Relaxed structures from a DFT study of TiBr4 adsorbed on bare C54-TiSi2(001)

They can include metastable forms and reference structures, such as a clean host or a free molecule. Learned potentials proposed many of the starting structures, and made any amorphous part.

A slab (4 Br, 64 Si and 33 Ti atoms), relaxed in r2SCAN+rVV10 with the first 48 atoms held:
101
Lattice="12.5473 0 0 -1.763 12.492 0 0 0 27" pbc="T T F"
Si 4.962 0.254 5
Ti 2.242 0.781 5
Si 12.07 1.307 5
Si 9.447 1.816 5
Ti 6.727 2.342 5
Si 4.008 2.869 5
Si 1.384 3.377 5
Ti 11.212 3.904 5
Si 8.493 4.43 5
Si 5.869 4.939 5
Ti 3.15 5.465 5
Si 0.43 5.992 5
Si 10.354 6.5 5
Ti 7.635 7.027 5
Si 4.915 7.553 5
Si 2.292 8.062 5
Ti -0.428 8.588 5
Si 9.4 9.115 5
Si 6.776 9.623 5
Ti 4.057 10.15 5
Si 1.337 10.676 5
Si -1.286 11.184 5
Ti 8.542 11.711 5
Si 5.822 12.238 5
Ti 0 0 7.127
Si 9.828 0.527 7.127
Si 7.204 1.035 7.127
Ti 4.485 1.562 7.127
Si 1.765 2.088 7.127
Si 11.689 2.596 7.127
Ti 8.97 3.123 7.127
Si 6.25 3.65 7.127
Si 3.627 4.158 7.127
Ti 0.907 4.684 7.127
Si 10.735 5.211 7.127
Si 8.112 5.719 7.127
Ti 5.392 6.246 7.127
Si 2.673 6.773 7.127
Si 0.049 7.281 7.127
Ti 9.877 7.808 7.127
Si 7.157 8.334 7.127
Si 4.534 8.842 7.127
Ti 1.815 9.369 7.127
Si -0.905 9.896 7.127
Si 9.019 10.404 7.127
Ti 6.299 10.931 7.127
Si 3.58 11.457 7.127
Si 0.956 11.965 7.127
Si 8.049 2.074 9.243
Ti 2.686 3.107 9.233
Si 7.215 11.977 9.247
Ti 6.255 0.018 9.253
Si 3.534 0.572 9.289
Si 0.939 1.034 9.261
Ti 10.763 1.557 9.305
Si 5.419 2.593 9.325
Si -0.025 3.629 9.261
Si 9.896 4.165 9.286
Ti 7.183 4.67 9.314
Si 4.469 5.158 9.263
Si 1.849 5.654 9.289
Ti -0.848 6.229 9.297
Si 8.975 6.756 9.28
Si 6.277 7.314 9.284
Ti 3.574 7.822 9.325
Si 0.896 8.345 9.27
Si 10.814 8.86 9.265
Ti 8.083 9.389 9.31
Si 5.358 9.935 9.312
Si 2.727 10.45 9.253
Ti 0.042 10.935 9.298
Si 9.872 11.434 9.287
Si 7.712 3.204 11.328
Si 4.088 6.338 11.321
Si 11.17 7.654 11.321
Si 7.495 10.812 11.327
Si 11.24 0.116 11.38
Ti 8.541 0.785 11.395
Si 5.817 1.268 11.438
Si 3.174 1.929 11.438
Ti 0.438 2.306 11.409
Si 10.29 2.996 11.395
Si 2.292 4.325 11.446
Si -0.291 4.808 11.36
Si 6.674 6.09 11.354
Ti 1.399 6.994 11.359
Si 8.559 7.994 11.359
Si 3.086 9.342 11.359
Si 0.528 9.497 11.401
Si 4.923 11.268 11.447
Ti 2.216 11.776 11.409
Si -0.511 12.313 11.369
Ti 4.989 3.926 11.544
Ti 9.422 5.513 11.468
Ti 5.813 8.578 11.474
Ti 10.315 10.105 11.504
Ti 7.61 7.044 13.439
Br 5.976 4.734 13.934
Br 9.288 9.339 13.903
Br 9.541 5.551 14.053
Br 5.689 8.553 14.057

A slab (4 Br, 64 Si and 33 Ti atoms), relaxed in r2SCAN+rVV10 with the first 48 atoms held:
101
Lattice="12.5473 0 0 -1.763 12.492 0 0 0 27" pbc="T T F"
Si 4.962 0.254 5
Ti 2.242 0.781 5
Si 12.07 1.307 5
Si 9.447 1.816 5
Ti 6.727 2.342 5
Si 4.008 2.869 5
Si 1.384 3.377 5
Ti 11.212 3.904 5
Si 8.493 4.43 5
Si 5.869 4.939 5
Ti 3.15 5.465 5
Si 0.43 5.992 5
Si 10.354 6.5 5
Ti 7.635 7.027 5
Si 4.915 7.553 5
Si 2.292 8.062 5
Ti -0.428 8.588 5
Si 9.4 9.115 5
Si 6.776 9.623 5
Ti 4.057 10.15 5
Si 1.337 10.676 5
Si -1.286 11.184 5
Ti 8.542 11.711 5
Si 5.822 12.238 5
Ti 0 0 7.127
Si 9.828 0.527 7.127
Si 7.204 1.035 7.127
Ti 4.485 1.562 7.127
Si 1.765 2.088 7.127
Si 11.689 2.596 7.127
Ti 8.97 3.123 7.127
Si 6.25 3.65 7.127
Si 3.627 4.158 7.127
Ti 0.907 4.684 7.127
Si 10.735 5.211 7.127
Si 8.112 5.719 7.127
Ti 5.392 6.246 7.127
Si 2.673 6.773 7.127
Si 0.049 7.281 7.127
Ti 9.877 7.808 7.127
Si 7.157 8.334 7.127
Si 4.534 8.842 7.127
Ti 1.815 9.369 7.127
Si -0.905 9.896 7.127
Si 9.019 10.404 7.127
Ti 6.299 10.931 7.127
Si 3.58 11.457 7.127
Si 0.956 11.965 7.127
Ti 6.274 0 9.239
Si 9.883 4.174 9.241
Ti -0.881 6.246 9.246
Si 0.902 8.318 9.241
Si 3.57 0.505 9.269
Si 0.904 1.048 9.287
Ti 10.763 1.569 9.319
Si 8.053 2.057 9.286
Si 5.432 2.537 9.287
Ti 2.713 3.129 9.291
Si -0.014 3.668 9.311
Ti 7.169 4.679 9.326
Si 4.478 5.196 9.262
Si 1.831 5.721 9.257
Si 8.954 6.77 9.258
Si 6.308 7.293 9.262
Ti 3.616 7.813 9.329
Si 10.798 8.824 9.311
Ti 8.07 9.364 9.293
Si 5.352 9.955 9.287
Si 2.73 10.436 9.285
Ti 0.021 10.924 9.321
Si 9.881 11.443 9.287
Si 7.214 11.988 9.269
Si 3.226 1.713 11.322
Si 10.261 3.048 11.32
Si 0.522 9.443 11.321
Si 7.557 10.783 11.322
Si 11.246 0.15 11.38
Si 5.848 1.211 11.449
Si 7.687 3.24 11.38
Ti 4.978 3.855 11.367
Si 2.136 4.553 11.358
Si -0.435 5.009 11.435
Ti 9.397 5.457 11.396
Si 6.662 6.166 11.396
Si 4.126 6.321 11.394
Ti 1.389 7.035 11.394
Si 11.22 7.484 11.435
Si 8.648 7.937 11.357
Ti 5.807 8.635 11.364
Si 3.097 9.257 11.379
Si -0.459 12.347 11.381
Ti 8.561 0.766 11.543
Ti 0.451 2.328 11.482
Ti 10.332 10.165 11.482
Si 4.938 11.279 11.45
Ti 2.223 11.728 11.542
Ti -0.001 0.001 13.478
Br 9.811 0.727 13.946
Br 0.971 11.767 13.944
Br 0.545 2.389 14.06
Br 10.237 10.103 14.06

A slab (4 Br, 64 Si and 33 Ti atoms), relaxed in r2SCAN+rVV10 with the first 48 atoms held:
101
Lattice="12.5473 0 0 -1.763 12.492 0 0 0 27" pbc="T T F"
Si 4.962 0.254 5
Ti 2.242 0.781 5
Si 12.07 1.307 5
Si 9.447 1.816 5
Ti 6.727 2.342 5
Si 4.008 2.869 5
Si 1.384 3.377 5
Ti 11.212 3.904 5
Si 8.493 4.43 5
Si 5.869 4.939 5
Ti 3.15 5.465 5
Si 0.43 5.992 5
Si 10.354 6.5 5
Ti 7.635 7.027 5
Si 4.915 7.553 5
Si 2.292 8.062 5
Ti -0.428 8.588 5
Si 9.4 9.115 5
Si 6.776 9.623 5
Ti 4.057 10.15 5
Si 1.337 10.676 5
Si -1.286 11.184 5
Ti 8.542 11.711 5
Si 5.822 12.238 5
Ti 0 0 7.127
Si 9.828 0.527 7.127
Si 7.204 1.035 7.127
Ti 4.485 1.562 7.127
Si 1.765 2.088 7.127
Si 11.689 2.596 7.127
Ti 8.97 3.123 7.127
Si 6.25 3.65 7.127
Si 3.627 4.158 7.127
Ti 0.907 4.684 7.127
Si 10.735 5.211 7.127
Si 8.112 5.719 7.127
Ti 5.392 6.246 7.127
Si 2.673 6.773 7.127
Si 0.049 7.281 7.127
Ti 9.877 7.808 7.127
Si 7.157 8.334 7.127
Si 4.534 8.842 7.127
Ti 1.815 9.369 7.127
Si -0.905 9.896 7.127
Si 9.019 10.404 7.127
Ti 6.299 10.931 7.127
Si 3.58 11.457 7.127
Si 0.956 11.965 7.127
Ti 2.698 3.127 9.245
Ti 8.076 9.378 9.241
Si 9.861 11.435 9.248
Ti 4.53 12.484 9.227
Si 3.56 0.514 9.296
Si 0.93 1.054 9.273
Ti 10.749 1.564 9.336
Si 8.061 2.066 9.252
Si 5.414 2.556 9.318
Si -0.017 3.645 9.295
Si 9.889 4.175 9.254
Si 4.484 5.168 9.272
Si 1.843 5.683 9.337
Ti 11.657 6.249 9.289
Si 8.933 6.832 9.278
Si 6.292 7.314 9.254
Ti 3.602 7.815 9.339
Si 0.907 8.301 9.293
Si 10.811 8.837 9.259
Si 5.347 9.938 9.285
Si 2.712 10.458 9.279
Ti 0.013 10.926 9.283
Si 7.244 11.924 9.283
Ti 7.194 4.689 9.353
Si 3.14 1.842 11.326
Si 4.088 6.304 11.345
Si -0.48 12.339 11.326
Si 11.276 0.072 11.361
Ti 8.587 0.748 11.382
Si 5.857 1.203 11.402
Si 10.246 3.095 11.383
Si 7.706 3.164 11.377
Si -0.294 4.887 11.365
Ti 9.361 5.517 11.358
Si 6.652 6.214 11.377
Si 11.096 7.623 11.356
Si 8.498 8.175 11.449
Ti 5.779 8.63 11.392
Si 3.088 9.337 11.369
Si 0.52 9.493 11.373
Ti 10.374 10.143 11.393
Si 7.649 10.577 11.448
Si 5.002 11.263 11.415
Ti 0.437 2.342 11.533
Ti 4.992 3.858 11.532
Si 2.325 4.256 11.549
Ti 1.404 6.984 11.578
Ti 2.213 11.782 11.572
Ti 2.888 2.609 13.581
Br 1.552 6.914 14.005
Br 3.575 0.113 14.129
Br 0.475 2.394 14.171
Br 4.971 3.833 14.172

A slab (4 Br, 64 Si and 33 Ti atoms), relaxed in rev-vdW-DF2 with the first 48 atoms held:
101
Lattice="12.6175 0 0 -1.7729 12.5619 0 0 0 27.1512" pbc="T T F"
Si 4.99 0.255 5.028
Ti 2.255 0.785 5.028
Si 12.138 1.314 5.028
Si 9.5 1.826 5.028
Ti 6.765 2.355 5.028
Si 4.03 2.885 5.028
Si 1.392 3.396 5.028
Ti 11.275 3.926 5.028
Si 8.541 4.455 5.028
Si 5.902 4.967 5.028
Ti 3.168 5.496 5.028
Si 0.432 6.026 5.028
Si 10.412 6.536 5.028
Ti 7.678 7.066 5.028
Si 4.942 7.595 5.028
Si 2.305 8.107 5.028
Ti -0.43 8.636 5.028
Si 9.453 9.166 5.028
Si 6.814 9.677 5.028
Ti 4.08 10.207 5.028
Si 1.344 10.736 5.028
Si -1.293 11.247 5.028
Ti 8.59 11.777 5.028
Si 5.855 12.306 5.028
Ti 0 0 7.167
Si 9.883 0.53 7.167
Si 7.244 1.041 7.167
Ti 4.51 1.571 7.167
Si 1.775 2.1 7.167
Si 11.755 2.611 7.167
Ti 9.02 3.141 7.167
Si 6.285 3.67 7.167
Si 3.647 4.181 7.167
Ti 0.912 4.71 7.167
Si 10.795 5.24 7.167
Si 8.157 5.751 7.167
Ti 5.422 6.281 7.167
Si 2.688 6.811 7.167
Si 0.049 7.322 7.167
Ti 9.932 7.852 7.167
Si 7.197 8.381 7.167
Si 4.559 8.892 7.167
Ti 1.825 9.421 7.167
Si -0.91 9.951 7.167
Si 9.069 10.462 7.167
Ti 6.334 10.992 7.167
Si 3.6 11.521 7.167
Si 0.961 12.032 7.167
Ti 6.309 0 9.296
Si 3.6 0.511 9.321
Si 0.902 1.048 9.334
Si 8.103 2.076 9.34
Si 5.457 2.559 9.332
Ti 2.731 3.145 9.34
Si 9.931 4.189 9.295
Si 4.508 5.229 9.313
Si 1.833 5.749 9.309
Ti -0.886 6.281 9.309
Si 9.012 6.813 9.31
Si 6.337 7.332 9.313
Si 0.914 8.373 9.295
Ti 8.114 9.416 9.34
Si 5.388 10.003 9.332
Si 2.742 10.485 9.34
Si 9.944 11.514 9.334
Si 7.245 12.051 9.321
Ti 10.819 1.577 9.366
Si -0.003 3.678 9.355
Ti 7.211 4.705 9.374
Ti 3.634 7.856 9.374
Si 10.848 8.884 9.355
Ti 0.026 10.985 9.366
Si 11.305 0.172 11.44
Si 3.229 1.727 11.389
Si 10.325 3.053 11.395
Ti 4.997 3.886 11.42
Si 2.169 4.572 11.43
Ti 9.462 5.491 11.442
Ti 1.383 7.07 11.441
Si 8.676 7.989 11.43
Ti 5.847 8.675 11.42
Si 0.519 9.508 11.395
Si 7.614 10.835 11.389
Si -0.461 12.389 11.44
Si 5.862 1.255 11.5
Ti 0.466 2.331 11.53
Si 7.731 3.276 11.452
Si -0.411 4.984 11.482
Si 6.705 6.179 11.459
Si 4.141 6.383 11.459
Si 11.257 7.578 11.482
Si 3.113 9.286 11.452
Ti 10.379 10.232 11.529
Si 4.983 11.306 11.5
Ti 8.603 0.768 11.582
Ti 2.242 11.794 11.581
Ti 0.001 0.001 13.539
Br 9.882 0.741 13.984
Br 0.963 11.824 13.983
Br 0.56 2.397 14.111
Br 10.284 10.168 14.11

A slab (4 Br, 64 Si and 33 Ti atoms), relaxed in vdW-DF2 with the first 48 atoms held:
101
Lattice="12.8861 0 0 -1.8106 12.8293 0 0 0 27.729" pbc="T T F"
Si 5.096 0.261 5.135
Ti 2.303 0.802 5.135
Si 12.396 1.342 5.135
Si 9.702 1.865 5.135
Ti 6.909 2.405 5.135
Si 4.116 2.946 5.135
Si 1.421 3.468 5.135
Ti 11.515 4.009 5.135
Si 8.722 4.55 5.135
Si 6.028 5.072 5.135
Ti 3.235 5.613 5.135
Si 0.442 6.154 5.135
Si 10.634 6.676 5.135
Ti 7.841 7.217 5.135
Si 5.048 7.757 5.135
Si 2.354 8.28 5.135
Ti -0.44 8.82 5.135
Si 9.654 9.361 5.135
Si 6.959 9.883 5.135
Ti 4.166 10.424 5.135
Si 1.373 10.964 5.135
Si -1.321 11.486 5.135
Ti 8.773 12.027 5.135
Si 5.979 12.568 5.135
Ti 0 0 7.319
Si 10.093 0.541 7.319
Si 7.399 1.063 7.319
Ti 4.606 1.604 7.319
Si 1.813 2.144 7.319
Si 12.005 2.666 7.319
Ti 9.212 3.207 7.319
Si 6.419 3.749 7.319
Si 3.725 4.27 7.319
Ti 0.931 4.811 7.319
Si 11.025 5.352 7.319
Si 8.331 5.873 7.319
Ti 5.538 6.415 7.319
Si 2.745 6.956 7.319
Si 0.05 7.478 7.319
Ti 10.144 8.019 7.319
Si 7.35 8.559 7.319
Si 4.656 9.081 7.319
Ti 1.864 9.622 7.319
Si -0.929 10.163 7.319
Si 9.262 10.685 7.319
Ti 6.469 11.226 7.319
Si 3.677 11.766 7.319
Si 0.982 12.288 7.319
Si 3.697 0.54 9.494
Si 0.9 1.083 9.507
Si 8.287 2.117 9.533
Si 5.563 2.64 9.48
Ti 2.786 3.225 9.541
Si 0.012 3.735 9.528
Si 10.137 4.242 9.478
Ti 7.369 4.815 9.548
Si 4.593 5.369 9.486
Si 1.858 5.858 9.492
Ti 11.979 6.41 9.549
Si 9.217 6.966 9.488
Si 6.476 7.461 9.487
Si 0.938 8.564 9.468
Si 11.057 9.091 9.527
Ti 8.289 9.613 9.545
Si 5.524 10.191 9.481
Si 2.809 10.691 9.526
Ti 0.049 11.202 9.528
Si 7.395 12.313 9.512
Ti 6.443 0.002 9.578
Ti 11.055 1.6 9.583
Ti 3.7 8.024 9.579
Si 10.154 11.796 9.573
Si 3.263 1.731 11.593
Si 10.482 3.12 11.646
Si 7.876 3.341 11.649
Ti 5.082 4.004 11.584
Ti 9.68 5.597 11.596
Ti 1.375 7.22 11.595
Ti 6.015 8.829 11.582
Si 0.515 9.682 11.609
Si 7.798 11.113 11.609
Si -0.489 12.609 11.568
Si 5.818 1.494 11.67
Ti 0.492 2.361 11.734
Si 2.211 4.736 11.683
Si -0.384 4.917 11.668
Si 6.832 6.312 11.684
Si 4.253 6.504 11.684
Si 11.409 7.881 11.676
Si 8.825 8.082 11.666
Si 3.123 9.52 11.685
Si 5.189 11.309 11.663
Ti 2.267 12.042 11.737
Si 11.576 0.192 11.788
Ti 8.743 0.786 11.839
Ti 10.576 10.438 11.752
Ti -1.453 12.721 13.792
Br 8.761 0.791 14.341
Br 1.162 12.046 14.366
Br 0.398 2.353 14.459
Br 10.433 10.477 14.475

A slab (4 Br, 64 Si and 33 Ti atoms), relaxed in optB88-vdW with the first 48 atoms held:
101
Lattice="12.6778 0 0 -1.7814 12.6219 0 0 0 27.2808" pbc="T T F"
Si 5.014 0.257 5.052
Ti 2.265 0.789 5.052
Si 12.195 1.321 5.052
Si 9.545 1.835 5.052
Ti 6.797 2.366 5.052
Si 4.05 2.899 5.052
Si 1.398 3.412 5.052
Ti 11.329 3.945 5.052
Si 8.581 4.476 5.052
Si 5.93 4.99 5.052
Ti 3.183 5.522 5.052
Si 0.434 6.054 5.052
Si 10.462 6.568 5.052
Ti 7.714 7.1 5.052
Si 4.966 7.632 5.052
Si 2.316 8.146 5.052
Ti -0.433 8.677 5.052
Si 9.498 9.21 5.052
Si 6.847 9.723 5.052
Ti 4.099 10.256 5.052
Si 1.351 10.787 5.052
Si -1.299 11.3 5.052
Ti 8.631 11.833 5.052
Si 5.883 12.365 5.052
Ti 0 0 7.201
Si 9.93 0.532 7.201
Si 7.279 1.046 7.201
Ti 4.532 1.578 7.201
Si 1.783 2.11 7.201
Si 11.811 2.623 7.201
Ti 9.063 3.156 7.201
Si 6.315 3.688 7.201
Si 3.665 4.201 7.201
Ti 0.916 4.733 7.201
Si 10.847 5.265 7.201
Si 8.196 5.779 7.201
Ti 5.448 6.311 7.201
Si 2.701 6.843 7.201
Si 0.049 7.357 7.201
Ti 9.98 7.889 7.201
Si 7.231 8.421 7.201
Si 4.581 8.934 7.201
Ti 1.834 9.466 7.201
Si -0.914 9.999 7.201
Si 9.113 10.512 7.201
Ti 6.364 11.045 7.201
Si 3.617 11.576 7.201
Si 0.966 12.089 7.201
Ti 6.338 0 9.326
Si 9.972 4.203 9.331
Si 1.838 5.772 9.344
Si 9.057 6.851 9.345
Si 0.923 8.419 9.331
Si 3.619 0.51 9.361
Si 0.905 1.048 9.374
Ti 10.87 1.586 9.409
Si 8.141 2.083 9.381
Si 5.485 2.558 9.374
Ti 2.747 3.157 9.388
Si 0.004 3.683 9.386
Ti 7.244 4.732 9.425
Si 4.536 5.252 9.353
Ti -0.891 6.311 9.36
Si 6.359 7.37 9.353
Ti 3.652 7.89 9.425
Si 10.891 8.94 9.386
Ti 8.148 9.466 9.388
Si 5.41 10.065 9.374
Si 2.755 10.54 9.381
Ti 0.026 11.036 9.409
Si 9.991 11.574 9.374
Si 7.277 12.113 9.361
Si 3.257 1.72 11.431
Si 10.358 3.076 11.442
Ti 5.029 3.89 11.449
Ti 5.865 8.732 11.449
Si 0.537 9.546 11.442
Si 7.638 10.903 11.432
Si 11.359 0.168 11.484
Si 7.769 3.279 11.495
Si 2.17 4.611 11.479
Si -0.401 4.951 11.507
Ti 9.513 5.521 11.464
Si 6.731 6.246 11.511
Si 4.164 6.377 11.511
Ti 1.381 7.101 11.464
Si 11.296 7.672 11.507
Si 8.726 8.011 11.479
Si 3.126 9.343 11.495
Si -0.463 12.454 11.484
Ti 8.652 0.778 11.634
Si 5.898 1.215 11.573
Ti 0.47 2.338 11.566
Ti 10.425 10.285 11.566
Si 4.997 11.408 11.573
Ti 2.243 11.844 11.634
Ti 0 0 13.584
Br 9.923 0.756 14.048
Br 0.972 11.867 14.048
Br 0.572 2.397 14.161
Br 10.323 10.225 14.161

The free adsorbate (4 Br and 1 Ti atoms), relaxed in optB88-vdW:
5
pbc="F F F"
Ti 0 0 0
Br -1.575 -1.002 -1.399
Br 2.104 -0.098 -1.002
Br -0.586 2.229 0.361
Br 0.057 -1.129 2.04

A slab (64 Si and 32 Ti atoms), relaxed in vdW-DF2 with the first 48 atoms held:
96
Lattice="12.8861 0 0 -1.8106 12.8293 0 0 0 27.729" pbc="T T F"
Si 5.096 0.261 5.135
Ti 2.303 0.802 5.135
Si 12.396 1.342 5.135
Si 9.702 1.865 5.135
Ti 6.909 2.405 5.135
Si 4.116 2.946 5.135
Si 1.421 3.468 5.135
Ti 11.515 4.009 5.135
Si 8.722 4.55 5.135
Si 6.028 5.072 5.135
Ti 3.235 5.613 5.135
Si 0.442 6.154 5.135
Si 10.634 6.676 5.135
Ti 7.841 7.217 5.135
Si 5.048 7.757 5.135
Si 2.354 8.28 5.135
Ti -0.44 8.82 5.135
Si 9.654 9.361 5.135
Si 6.959 9.883 5.135
Ti 4.166 10.424 5.135
Si 1.373 10.964 5.135
Si -1.321 11.486 5.135
Ti 8.773 12.027 5.135
Si 5.979 12.568 5.135
Ti 0 0 7.319
Si 10.093 0.541 7.319
Si 7.399 1.063 7.319
Ti 4.606 1.604 7.319
Si 1.813 2.144 7.319
Si 12.005 2.666 7.319
Ti 9.212 3.207 7.319
Si 6.419 3.749 7.319
Si 3.725 4.27 7.319
Ti 0.931 4.811 7.319
Si 11.025 5.352 7.319
Si 8.331 5.873 7.319
Ti 5.538 6.415 7.319
Si 2.745 6.956 7.319
Si 0.05 7.478 7.319
Ti 10.144 8.019 7.319
Si 7.35 8.559 7.319
Si 4.656 9.081 7.319
Ti 1.864 9.622 7.319
Si -0.929 10.163 7.319
Si 9.262 10.685 7.319
Ti 6.469 11.226 7.319
Si 3.677 11.766 7.319
Si 0.982 12.288 7.319
Si 3.667 0.559 9.486
Si 0.94 1.044 9.486
Si 8.27 2.163 9.486
Si 5.547 2.647 9.488
Si -0.012 3.765 9.488
Si 10.156 4.252 9.489
Si 4.596 5.37 9.489
Si 1.872 5.857 9.488
Si 9.203 6.973 9.488
Si 6.478 7.46 9.489
Si 0.922 8.578 9.488
Si 11.086 9.064 9.489
Si 5.526 10.181 9.489
Si 2.809 10.668 9.488
Si 10.135 11.786 9.488
Si 7.413 12.27 9.486
Ti 6.445 0 9.594
Ti 11.048 1.604 9.594
Ti 2.767 3.208 9.592
Ti 7.374 4.81 9.592
Ti -0.905 6.414 9.593
Ti 3.7 8.019 9.592
Ti 8.308 9.623 9.591
Ti 0.03 11.225 9.591
Ti 8.747 0.802 11.583
Ti 0.47 2.404 11.585
Ti 5.072 4.009 11.587
Ti 9.677 5.615 11.586
Ti 1.396 7.216 11.584
Ti 6.005 8.819 11.586
Ti 10.608 10.425 11.588
Ti 2.326 12.029 11.586
Si 11.617 0.086 11.704
Si 5.872 1.519 11.704
Si 3.313 1.684 11.701
Si 10.477 3.126 11.707
Si 7.913 3.281 11.701
Si 2.212 4.734 11.705
Si -0.354 4.883 11.702
Si 6.823 6.333 11.704
Si 4.258 6.495 11.703
Si 11.423 7.94 11.703
Si 8.859 8.1 11.704
Si 3.149 9.548 11.703
Si 0.585 9.701 11.707
Si 7.768 11.152 11.701
Si 5.205 11.307 11.707
Si -0.522 12.746 11.702
